Relaxed surfaces of Cu6Ga6Se7Te5 (P1)

Miller indices refer to the conventional cell with roughly a = 10.8 Å, b = 5.8 Å, c = 11.4 Å, alpha = 90.0°, beta = 57.9°, gamma = 74.5°. A slab's termination, or an adsorbate's site, needn't be the most stable one. Unless it was free, the lattice is the bulk crystal's, which may come from another functional.

A (1-10) slab (18 Cu, 18 Ga, 21 Se and 15 Te atoms), relaxed in r2SCAN+rVV10 with the first 24 atoms held:
72
Lattice="11.4298 0 0 -5.6098 12.2095 0 0 0 24.6335" pbc="T T F"
Ga 11.372 0.025 11.237
Ga 5.772 4.186 11.2
Te -1.367 6.067 11.248
Ga 0.088 8.236 11.221
Te 4.315 2.01 11.255
Se 10.025 2.058 11.29
Se 4.343 6.164 11.341
Se -1.34 10.216 11.321
Se 4.382 10.203 11.302
Cu 0.059 3.963 11.443
Cu 5.685 8.169 11.401
Cu 0.128 12.118 11.385
Cu 8.595 1.979 13.213
Cu -2.778 10.047 13.237
Se 7.182 0.043 13.288
Se 1.512 4.141 13.336
Se 7.154 8.171 13.319
Ga 3.017 10.286 13.336
Ga 2.88 2.131 13.434
Te 7.154 4.062 13.405
Cu 3.025 6.019 13.351
Ga -2.813 6.218 13.412
Te 1.566 8.117 13.369
Te -4.185 12.162 13.381
Se 4.235 2.148 6.918
Se -1.423 6.182 6.911
Se 4.288 10.375 6.98
Te 4.203 6.149 7.09
Te -1.456 10.152 7.081
Se 9.924 2.101 7.294
Ga 5.199 0.223 7.733
Cu 5.366 3.977 7.81
Ga -0.528 4.246 7.789
Cu -0.273 7.994 7.831
Ga 5.239 8.435 7.77
Cu 10.994 0.018 7.875
Cu 3.077 1.88 8.986
Cu -2.604 5.997 8.974
Cu 3.245 10.052 9.107
Se 7.23 4.14 9.232
Se 1.446 0.047 9.292
Ga 8.587 2.103 9.297
Te 1.504 3.94 9.335
Ga 2.893 6.159 9.346
Se 1.573 8.221 9.279
Ga -2.79 10.225 9.32
Te 1.603 12.1 9.31
Te 7.225 8.041 9.36
Ga 5.729 0.05 15.291
Te 10.068 1.929 15.315
Ga 0.045 4.137 15.314
Se 4.418 6.049 15.305
Ga 5.729 8.122 15.316
Te -1.297 10.055 15.319
Se 4.448 10.217 15.316
Se 4.368 2.102 15.37
Se -1.311 6.187 15.366
Cu 5.872 4.048 15.648
Cu 0.329 8.023 15.646
Cu -5.38 12.073 15.681
Cu 2.525 1.897 16.8
Cu 8.262 6.003 16.786
Ga 2.545 6.337 16.771
Cu 2.615 10.097 16.773
Ga 8.067 2.292 16.903
Ga -3.332 10.417 16.871
Te 1.452 4.11 17.511
Te 7.033 0.004 17.554
Te 7.058 8.131 17.551
Se 7.081 4.218 17.698
Se 1.576 8.223 17.671
Se 1.369 0.128 17.76

A (1-10) slab (18 Cu, 18 Ga, 21 Se and 15 Te atoms), relaxed in r2SCAN+rVV10 with the first 24 atoms held:
72
Lattice="11.4298 0 0 -5.6098 12.2095 0 0 0 24.7004" pbc="T T F"
Cu 8.595 1.979 11.2
Cu -2.778 10.047 11.225
Se 7.182 0.043 11.276
Se 1.512 4.141 11.323
Cu 3.025 6.019 11.339
Se 7.154 8.171 11.306
Ga 3.017 10.286 11.323
Ga 2.88 2.131 11.421
Te 7.154 4.062 11.392
Ga -2.813 6.218 11.4
Te 1.566 8.117 11.357
Te -4.185 12.162 11.369
Ga 5.745 0.12 13.257
Te 10.037 2.001 13.305
Ga 0.062 4.17 13.278
Ga 5.736 8.169 13.294
Te -1.321 10.154 13.313
Se 4.389 10.202 13.348
Se 4.317 2.098 13.399
Se 4.356 6.137 13.359
Se -1.366 6.15 13.378
Cu 0.101 8.052 13.443
Cu 5.658 4.103 13.458
Cu 5.853 12.106 13.5
Te 1.351 4.11 6.825
Te 7.02 8.166 6.875
Te 1.502 12.168 6.866
Se 7.097 4.071 7.234
Se 1.526 8.197 7.278
Se -4.322 12.193 7.288
Cu 2.295 2.055 7.825
Cu 8.106 6.132 7.77
Ga 8.158 2.004 7.873
Ga 2.499 6.079 7.885
Ga -3.236 10.128 7.911
Cu 2.597 10.212 7.92
Ga 11.32 0.061 9.247
Cu 0.339 4.039 9.189
Ga 5.711 4.211 9.209
Cu 5.942 8.221 9.195
Ga 0.067 8.255 9.201
Cu 0.363 12.182 9.166
Te 4.335 1.99 9.267
Se 10.081 2.153 9.297
Te -1.33 6.049 9.264
Se 4.393 6.248 9.347
Se -1.285 10.281 9.304
Se 4.438 10.187 9.367
Se 1.602 8.273 15.342
Se 1.508 0.146 15.413
Ga 8.547 2.185 15.45
Te 1.549 4.044 15.392
Se 7.204 4.213 15.374
Ga 2.946 6.241 15.376
Te 7.253 8.074 15.408
Te 1.569 12.184 15.416
Cu 3.194 2.023 15.547
Cu -2.524 6.065 15.517
Cu 3.213 10.177 15.481
Ga -2.807 10.302 15.469
Ga 5.281 3.982 16.777
Ga -0.305 8.16 16.802
Ga 5.381 12.198 16.805
Cu 5.141 0.155 16.857
Cu -0.463 4.151 16.865
Cu 5.268 8.151 16.904
Se 9.954 2.087 17.413
Se 4.253 6.075 17.4
Se -1.38 10.242 17.417
Se 4.245 2.116 17.689
Te -1.46 6.183 17.849
Te 4.248 10.202 17.836

A (210) slab (18 Cu, 18 Ga, 21 Se and 15 Te atoms), relaxed in r2SCAN+rVV10 with the first 24 atoms held:
72
Lattice="11.4298 0 0 -5.6885 12.21 0 0 0 24.6532" pbc="T T F"
Ga 2.823 2.106 11.2
Ga -2.803 6.1 11.202
Ga 2.854 10.267 11.217
Se 9.979 0.035 11.252
Se -1.438 4.066 11.283
Se 4.27 4.084 11.27
Se -1.431 8.124 11.288
Te 4.288 8.089 11.336
Te -1.419 12.151 11.35
Cu 8.661 2.045 11.399
Cu 2.832 6.001 11.44
Cu -2.861 10.046 11.369
Ga 5.698 3.983 13.25
Ga 5.719 12.102 13.23
Se 7.148 2.027 13.277
Cu -0.135 4.163 13.317
Se 1.334 6.081 13.317
Ga -0.084 8.068 13.321
Se -4.274 10.12 13.305
Te 1.36 2.096 13.356
Te 7.176 6.131 13.371
Cu 5.711 8.217 13.438
Te 1.398 10.213 13.396
Cu 5.695 0.135 13.453
Te 4.413 3.953 6.812
Te -1.244 7.98 6.81
Se 4.413 12.107 6.967
Se -1.303 3.97 7.244
Se 4.387 8.136 7.227
Se -1.308 12.195 7.234
Ga 3.367 6.02 7.741
Ga 9.164 1.835 7.791
Cu 3.225 2.002 7.833
Cu -2.434 6.01 7.796
Ga -2.265 10.053 7.751
Cu 3.344 10.219 7.838
Cu 11.14 0.134 9.104
Cu 5.473 4.208 9.135
Cu -0.222 8.312 9.149
Se 7.143 6.029 9.246
Ga 5.799 8.072 9.179
Se 1.43 10.146 9.232
Ga 0.086 12.173 9.199
Se 1.346 2 9.265
Te 7.138 2.166 9.332
Ga -0.006 4.033 9.268
Te -4.311 10.3 9.291
Te 1.374 6.23 9.362
Se 4.168 0.097 15.335
Ga 8.542 2.161 15.294
Se -1.521 4.196 15.307
Ga 2.786 6.205 15.304
Se -1.535 8.119 15.267
Se 4.191 8.227 15.345
Ga -2.809 10.217 15.275
Te 4.195 3.994 15.386
Te 4.232 12.139 15.377
Cu 2.553 1.983 15.64
Cu 8.416 6.155 15.629
Cu 2.615 10.127 15.669
Cu 0.276 8.337 16.722
Cu 0.492 0.18 16.837
Ga 0.354 3.92 16.783
Ga 6.117 7.976 16.757
Ga 0.376 12.065 16.78
Cu 6.173 4.268 16.867
Te 7.208 2.064 17.544
Te 1.387 6.194 17.511
Te -4.151 10.185 17.508
Se 1.406 2.091 17.736
Se 7.207 6.156 17.679
Se 1.325 10.156 17.676

A (111) slab (12 Cu, 12 Ga, 14 Se and 10 Te atoms), relaxed in r2SCAN+rVV10 with the first 18 atoms held:
48
Lattice="10.7214 0 0 -3.1275 10.3281 0 0 0 23.9433" pbc="T T F"
Se 9.194 0.368 10.323
Te 4.645 3.758 10.332
Te 0.019 7.212 10.329
Ga 2.18 3.173 10.95
Ga 3.77 10.102 10.939
Ga 8.283 6.617 10.98
Te 2.234 0.665 11.655
Te 8.382 4.092 11.675
Te 3.804 7.602 11.684
Cu 7.453 10.282 12.259
Cu 6.05 3.402 12.428
Cu 1.471 6.844 12.382
Se 6.117 1.039 12.882
Se 1.468 4.495 12.888
Se 7.552 7.955 12.891
Cu 3.933 0.271 13.502
Cu -0.682 3.66 13.557
Cu 5.385 7.237 13.657
Se 7.942 2.89 7.498
Se 3.307 6.295 7.492
Se -1.387 9.741 7.523
Cu 1.197 1.486 8.168
Cu 7.371 4.961 8.187
Cu 2.751 8.366 8.157
Cu 5.987 2.459 8.678
Cu 1.355 5.888 8.691
Cu 7.408 9.483 8.828
Se 5.399 0.095 9.005
Se 0.71 3.527 9.027
Se 6.852 7.025 9.027
Ga 4.547 6.287 9.532
Ga -0.072 9.731 9.513
Ga 9.132 2.744 9.552
Se 9.788 1.331 14.036
Se 5.2 4.877 14.097
Se 0.608 8.293 14.076
Ga 7.56 0.519 14.789
Ga 2.96 4.042 14.784
Ga -1.659 7.487 14.785
Ga 6.939 4.019 15.442
Ga 2.408 7.548 15.409
Ga 0.795 0.583 15.467
Se 4.548 8.541 15.51
Te 3.14 1.58 15.623
Te -1.446 5.024 15.63
Te 6.755 1.899 16.81
Te 2.218 5.47 16.812
Te -2.557 8.8 16.82

A (201) slab (12 Cu, 12 Ga, 14 Se and 10 Te atoms), relaxed in r2SCAN+rVV10 with the first 18 atoms held:
48
Lattice="5.753 0 0 -2.7984 19.2562 0 0 0 23.8395" pbc="T T F"
Te 1.514 0.57 10.189
Te 4.428 6.991 10.238
Te 1.551 13.341 10.262
Ga -0.127 2.472 10.879
Ga 2.866 8.979 10.878
Ga -0.046 15.312 10.877
Se -1.398 10.83 11.506
Te 1.457 4.441 11.57
Te 1.513 17.286 11.583
Cu 2.843 -0.002 12.276
Cu 0.061 6.444 12.3
Cu 3.015 12.703 12.257
Se 4.272 1.846 12.822
Se 1.452 8.347 12.766
Se -1.415 14.651 12.779
Cu 0.103 10.274 13.317
Cu 3.131 16.611 13.432
Cu 3.027 3.788 13.458
Se 1.84 5.734 7.356
Se -1.024 12.099 7.427
Se 1.86 18.529 7.365
Cu 0.189 17.193 8.042
Cu 0.149 4.432 8.056
Cu 2.993 10.851 8.094
Cu 3.399 0.826 8.559
Cu 0.539 7.215 8.594
Cu 3.399 13.603 8.607
Se 4.281 3.085 8.914
Se -1.436 15.87 8.927
Se 1.406 9.493 8.981
Ga 2.823 5.034 9.411
Ga 2.881 17.844 9.409
Ga -0.086 11.401 9.508
Se 1.378 12.201 13.927
Se 4.232 5.792 13.963
Se -1.474 18.619 13.992
Ga -0.014 1.331 14.71
Ga 2.901 7.789 14.668
Ga 0.081 14.2 14.67
Ga 3.236 11.797 15.313
Ga 0.457 18.263 15.301
Ga 0.319 5.375 15.382
Te -1.204 9.629 15.465
Te 1.702 16.053 15.538
Te 1.605 3.179 15.56
Se 4.264 0.735 16.477
Te 1.451 7.186 16.719
Te -1.408 13.594 16.694

A (10-4) slab (36 Cu, 36 Ga, 42 Se and 30 Te atoms), relaxed in r2SCAN+rVV10 with the first 48 atoms held:
144
Lattice="5.753 0 0 0.1565 48.4926 0 0 0 24.6631" pbc="T T F"
Ga 0.016 0.068 11.208
Se 4.286 1.996 11.239
Ga 5.794 16.239 11.219
Ga 5.793 32.308 11.202
Ga 5.655 4.008 11.283
Se 4.332 6.063 11.273
Te 4.428 10.078 11.312
Cu 0.228 12.095 11.269
Te 4.363 14.062 11.342
Se 4.354 18.208 11.344
Se 4.376 22.199 11.293
Te 4.469 26.288 11.295
Cu 0.155 28.394 11.311
Se 4.407 30.288 11.284
Se 4.376 34.293 11.283
Ga 5.73 36.334 11.281
Se 4.439 38.409 11.251
Cu 0.216 40.268 11.261
Te 4.506 42.362 11.254
Cu 0.281 44.403 11.291
Te 4.463 46.4 11.331
Cu 0.061 7.947 11.425
Ga 5.769 20.198 11.365
Cu 5.798 24.126 11.393
Ga 2.891 22.19 13.238
Ga 3.023 38.442 13.244
Cu 3.079 1.977 13.305
Ga 2.891 6.121 13.255
Se 1.473 12.081 13.329
Te 1.566 16.17 13.331
Cu 3.005 18.276 13.347
Se 1.504 20.17 13.32
Se 1.473 24.175 13.319
Ga 2.828 26.216 13.317
Se 1.536 28.29 13.287
Cu 3.067 30.149 13.297
Te 1.603 32.244 13.29
Cu 3.132 34.285 13.327
Se 1.539 40.37 13.275
Ga 2.908 42.383 13.319
Se 1.586 44.438 13.309
Te 1.682 48.452 13.348
Te 1.461 3.944 13.378
Se 1.452 8.089 13.379
Ga 2.866 10.079 13.4
Cu 2.896 14.008 13.429
Te 1.561 36.282 13.367
Cu 3.068 46.322 13.461
Te 4.229 14.099 6.935
Te 4.177 18.127 6.857
Te 4.221 34.301 6.853
Te 4.313 46.498 6.925
Se 4.173 2 6.995
Se 4.233 6.002 6.979
Se 4.301 22.248 7
Te 4.27 30.281 6.987
Se 4.385 38.504 7.12
Se 4.242 10.037 7.172
Se 4.309 26.284 7.198
Se 4.39 42.384 7.232
Ga 5.228 3.921 7.686
Ga 5.309 20.176 7.705
Ga 5.345 36.366 7.677
Cu 5.287 0.102 7.8
Ga 5.239 7.981 7.824
Cu 5.366 12.023 7.781
Cu 5.413 16.162 7.8
Ga 5.296 24.224 7.842
Cu 5.456 28.246 7.849
Cu 5.471 32.345 7.799
Cu 5.443 44.433 7.788
Ga 5.472 40.415 7.993
Cu 3.088 1.822 9.121
Cu 3.135 6.007 9.138
Ga 2.916 14.171 9.119
Ga 3.004 46.483 9.108
Se 1.435 0.03 9.224
Te 1.537 3.96 9.231
Ga 2.894 10.268 9.193
Se 1.448 12.17 9.237
Cu 3.162 18.025 9.216
Cu 3.199 22.192 9.153
Ga 2.928 26.476 9.202
Ga 3.025 30.353 9.206
Cu 3.131 34.209 9.187
Cu 3.13 38.458 9.196
Ga 2.941 42.548 9.182
Te 1.536 7.993 9.346
Se 1.51 16.214 9.264
Te 1.6 20.156 9.284
Se 1.509 28.395 9.332
Se 1.55 32.348 9.285
Te 1.631 36.36 9.252
Se 1.667 40.398 9.327
Se 1.529 44.476 9.25
Te 1.593 24.187 9.354
Se 4.405 2.033 15.323
Se 4.375 10.008 15.323
Se 4.352 14.008 15.322
Se 4.475 18.189 15.257
Te 4.482 22.167 15.313
Se 4.416 30.207 15.261
Se 4.515 34.336 15.293
Te 4.441 6.081 15.378
Ga 0.086 12.014 15.405
Ga 5.69 16.006 15.369
Cu 0.245 20.07 15.403
Te 4.419 26.136 15.406
Ga 0.218 28.283 15.407
Ga 5.773 32.178 15.377
Te 4.55 38.375 15.372
Te 4.483 42.312 15.415
Ga 0.267 44.459 15.438
Se 4.486 46.418 15.374
Ga 5.835 48.393 15.401
Cu 0.278 8.185 15.501
Cu 0.42 24.212 15.492
Cu 0.501 40.402 15.47
Cu 0.122 3.946 15.573
Cu 0.231 36.234 15.563
Ga 2.554 18.248 16.636
Ga 2.442 2.045 16.66
Ga 2.593 34.437 16.691
Cu 2.497 9.878 16.768
Cu 2.555 14.006 16.804
Ga 2.407 22.294 16.831
Cu 2.683 30.198 16.816
Cu 2.64 46.51 16.804
Ga 2.345 6.109 16.882
Cu 2.405 26.06 16.922
Ga 2.445 38.513 16.853
Cu 2.476 42.29 16.94
Se 1.382 0.041 17.355
Te 1.42 16.131 17.546
Se 1.469 20.175 17.483
Se 1.44 3.98 17.606
Se 1.347 8.033 17.638
Te 1.351 11.971 17.612
Te 1.487 32.295 17.563
Se 1.555 36.381 17.579
Se 1.346 24.131 17.696
Te 1.391 28.243 17.675
Se 1.394 40.366 17.696
Te 1.47 44.482 17.683

A (1-24) slab (36 Cu, 36 Ga, 42 Se and 30 Te atoms), relaxed in r2SCAN+rVV10 with the first 48 atoms held:
144
Lattice="16.1811 0 0 0.093 17.2757 0 0 0 24.6493" pbc="T T F"
Ga 12.094 5.743 11.194
Ga 8.166 11.568 11.215
Se 6.138 12.925 11.248
Ga 12.174 17.261 11.216
Ga 8.085 0.106 11.309
Se 2.044 1.433 11.298
Se 6.028 1.421 11.34
Te 14.261 1.419 11.301
Se 10.132 1.456 11.306
Cu 16.201 5.604 11.283
Ga 8.145 5.867 11.319
Te 2.081 7.107 11.302
Se 6.124 7.22 11.252
Se 10.167 7.242 11.305
Cu 0.09 11.329 11.34
Ga 12.133 11.462 11.313
Te 2.111 12.88 11.298
Se 10.191 12.939 11.296
Cu 0.244 17.197 11.29
Cu 4.031 0.064 11.424
Cu 4.239 5.756 11.424
Te 14.237 7.212 11.377
Cu 4.233 11.484 11.388
Te 14.291 12.926 11.37
Ga 2.065 2.919 13.247
Ga 6.073 8.612 13.248
Ga 6.086 14.37 13.225
Ga 6.033 2.814 13.345
Te 12.191 4.231 13.33
Se 0.037 4.277 13.28
Se 4.09 4.29 13.327
Cu 10.324 8.549 13.321
Ga 2.077 8.733 13.341
Te 8.253 10.046 13.333
Se 4.124 10.083 13.337
Se 12.217 10.06 13.33
Cu 10.193 14.231 13.314
Te 12.255 15.733 13.334
Se 0.116 15.847 13.283
Se 4.159 15.869 13.337
Cu 10.17 2.68 13.372
Cu 14.313 2.836 13.42
Te 8.19 4.277 13.402
Se 16.201 10.048 13.371
Ga 2.137 14.494 13.35
Te 8.229 15.839 13.409
Cu 14.204 8.691 13.456
Cu 14.412 14.383 13.456
Te 10.208 1.625 6.842
Te 10.172 7.481 6.888
Te 10.202 13.043 6.893
Te 14.232 7.34 6.964
Te 14.257 13.088 6.974
Se 6.053 1.537 7.07
Se 6.067 7.316 7.066
Se 6.144 12.974 7.063
Se 14.191 1.579 7.151
Se 2.065 7.27 7.168
Se 2.101 13.049 7.165
Se 1.996 1.533 7.268
Ga 8.148 0.485 7.669
Ga 8.144 6.301 7.716
Cu 12.213 0.473 7.835
Cu 0.092 6.152 7.822
Ga 4.092 6.245 7.838
Cu 12.132 6.193 7.784
Cu 0.13 11.919 7.821
Ga 8.179 11.878 7.759
Ga 4.125 12.027 7.843
Ga 4.06 0.512 7.853
Cu 16.131 0.477 7.878
Cu 12.209 11.906 7.866
Ga 14.13 2.873 9.105
Cu 6.135 2.644 9.225
Cu 10.305 2.665 9.19
Se 12.114 4.309 9.216
Cu 6.267 8.501 9.175
Cu 10.217 8.517 9.229
Ga 1.879 8.631 9.186
Ga 14.154 8.64 9.154
Cu 6.163 14.182 9.161
Cu 10.376 14.189 9.193
Ga 1.896 14.408 9.177
Ga 14.198 14.399 9.159
Se 12.183 15.832 9.237
Ga 1.844 2.849 9.304
Te 8.177 4.237 9.268
Se 16.136 4.32 9.277
Te 4.166 9.978 9.341
Se 8.177 10.042 9.303
Se 12.119 10.057 9.333
Se 16.174 10.1 9.294
Te 8.231 15.733 9.263
Se 16.201 15.877 9.297
Te 4.121 4.22 9.384
Te 4.163 15.767 9.392
Se 10.078 1.314 15.332
Se 6.069 1.377 15.33
Se 14.236 1.395 15.32
Se 10.158 7.124 15.275
Se 14.275 7.175 15.313
Ga 12.324 11.538 15.286
Se 10.183 12.827 15.27
Se 14.311 12.893 15.316
Ga 12.237 0.06 15.401
Te 2.172 1.381 15.354
Ga 0.036 5.616 15.396
Ga 12.288 5.843 15.4
Te 6.105 7.059 15.368
Te 2.175 7.157 15.44
Te 6.138 12.844 15.361
Ga 0.103 17.135 15.413
Cu 4.066 5.362 15.503
Cu 4.124 11.108 15.526
Ga 0.082 11.38 15.462
Cu 8.265 11.39 15.524
Te 2.228 12.917 15.453
Cu 4.224 16.937 15.491
Cu 8.15 17.252 15.549
Cu 8.26 5.656 15.568
Ga 10.047 3.248 16.692
Ga 10.065 9.022 16.694
Ga 10.118 14.728 16.694
Cu 14.253 3.16 16.828
Ga 5.992 3.28 16.783
Cu 14.386 8.992 16.765
Ga 5.958 9.174 16.84
Cu 14.321 14.663 16.82
Ga 6.056 14.981 16.807
Cu 2.22 3.382 16.881
Cu 2.166 9.226 16.91
Cu 2.338 14.956 16.945
Se 8.074 4.247 17.535
Se 8.109 10.072 17.542
Te 12.235 10.13 17.502
Se 0.081 10.178 17.474
Se 8.187 15.848 17.525
Te 12.167 4.368 17.581
Te 12.237 15.856 17.586
Te 0.061 4.419 17.652
Se 4.178 4.355 17.676
Se 4.119 10.211 17.741
Te 0.123 15.932 17.661
Se 4.249 16.064 17.705

A (01-1) slab (12 Cu, 12 Ga, 14 Se and 10 Te atoms), relaxed in r2SCAN+rVV10 with the first 18 atoms held:
48
Lattice="10.7074 0 0 -3.1596 10.3038 0 0 0 24.019" pbc="T T F"
Se 2.259 0.718 10.377
Se 8.392 4.114 10.366
Se 3.742 7.568 10.376
Ga 4.57 1.332 10.887
Ga 6.037 8.209 10.914
Ga -0.039 4.719 11.003
Te 9.249 0.399 11.685
Te 4.554 3.793 11.74
Te -0.019 7.22 11.741
Cu 0.912 1.097 12.336
Cu 6.969 4.365 12.278
Cu 2.385 7.795 12.345
Se 0.755 3.437 12.944
Te 2.277 10.268 12.946
Te 6.911 6.825 12.95
Cu 7.734 0.737 13.709
Cu 2.95 4.113 13.698
Cu -1.52 7.643 13.754
Te 5.073 5.18 7.399
Te 0.439 8.574 7.4
Se 9.7 1.67 7.592
Cu 5.741 2.993 8.156
Cu 1.065 6.389 8.22
Cu 7.115 9.891 8.217
Cu 7.112 5.349 8.841
Cu 2.476 8.758 8.822
Cu 0.929 1.888 8.865
Se 6.148 0.935 9.04
Se 1.492 4.341 9.133
Se 7.593 7.828 9.058
Ga 8.418 1.757 9.602
Ga 3.781 5.188 9.645
Ga -0.842 8.634 9.655
Se 7.742 3.081 14.15
Se -1.539 9.996 14.147
Se 3.077 6.472 14.199
Ga -0.717 3.922 14.852
Ga 3.833 0.512 14.955
Ga 5.297 7.341 14.955
Ga 10.496 0.389 15.494
Ga 5.926 3.822 15.51
Ga 1.269 7.275 15.515
Se 3.769 2.844 15.611
Se -0.84 6.229 15.605
Se 5.212 9.678 15.63
Te 0.044 2.495 16.862
Te 6.11 5.898 16.942
Te 1.443 9.35 16.942

A (10-1) slab (12 Cu, 12 Ga, 14 Se and 10 Te atoms), relaxed in r2SCAN+rVV10 with the first 18 atoms held:
48
Lattice="5.753 0 0 -2.7983 19.1388 0 0 0 24.022" pbc="T T F"
Se 4.286 3.173 10.327
Se 1.452 9.631 10.412
Se -1.429 15.917 10.379
Ga 0.016 1.336 10.914
Ga 2.891 7.726 10.922
Ga -0.012 14.01 10.936
Te 1.461 5.703 11.734
Se -1.398 12.122 11.658
Te 1.509 18.467 11.72
Cu 3.079 3.815 12.292
Cu 0.103 10.335 12.288
Cu 3.08 16.561 12.319
Te 4.416 8.335 12.946
Te 1.551 14.616 12.936
Te 1.525 1.916 12.976
Cu 3.015 12.633 13.61
Cu -0.007 6.317 13.728
Cu 0.113 19.073 13.764
Te 1.041 4.36 7.377
Te 3.925 10.738 7.434
Te 1.058 17.063 7.37
Cu 2.862 5.739 8.147
Cu 0.046 12.039 8.198
Cu 2.896 18.406 8.171
Cu 2.537 2.95 8.792
Cu 2.589 15.739 8.829
Cu -0.267 9.402 8.852
Se 1.491 0.678 9.07
Se 4.409 7.12 9.088
Se 1.558 13.451 9.141
Ga -0.021 5.077 9.635
Ga 0.032 17.795 9.637
Ga 2.954 11.486 9.723
Se 1.543 10.82 14.145
Se 4.361 4.439 14.209
Se -1.311 17.189 14.183
Ga -0.069 2.472 14.976
Ga 2.791 8.807 14.95
Ga -0.028 15.182 14.954
Ga 2.398 4.888 15.491
Ga -0.367 11.3 15.476
Ga 2.543 17.691 15.538
Se -1.499 13.362 15.576
Se 4.25 0.644 15.679
Se 1.338 6.986 15.656
Se 1.387 3.194 16.719
Te 4.305 9.528 16.92
Te 1.448 15.904 16.949
